Relaxed surfaces of GeMn2Co2SnNi2 (Amm2)

Miller indices refer to the conventional cell with roughly a = 4.2 Å, b = 5.5 Å, c = 8.7 Å. A slab's termination, or an adsorbate's site, needn't be the most stable one. Unless it was free, the lattice is the bulk crystal's, which may come from another functional.

A (011) slab (6 Co, 3 Ge, 6 Mn, 6 Ni and 3 Sn atoms, net moment 33.7 μB), relaxed in r2SCAN with the first 8 atoms held:
24
Lattice="4.1115 0 0 0 5.1583 0 0 0 27.7114" pbc="T T F"
Co 0 1.799 12.022
Ge 0 4.494 12.072
Ni 2.056 3.489 13.046
Mn 2.056 0.927 13.211
Co 0 0.083 14.42
Mn 0 2.583 14.396
Sn 2.056 4.159 15.523
Ni 2.056 1.598 15.689
Co 0 0.21 7.228
Ge 0 2.792 7.296
Ni 2.056 1.766 8.137
Mn 2.056 4.371 8.293
Mn 0 0.918 9.517
Co 0 3.6 9.604
Sn 2.056 2.471 10.622
Ni 2.056 5.081 10.817
Co 0 3.477 16.89
Ge 0 0.999 16.977
Ni 2.056 0.003 17.986
Mn 2.056 2.584 18.047
Co 0 1.809 19.275
Mn 0 4.334 19.262
Ni 2.056 3.323 20.287
Sn 2.056 0.768 20.605
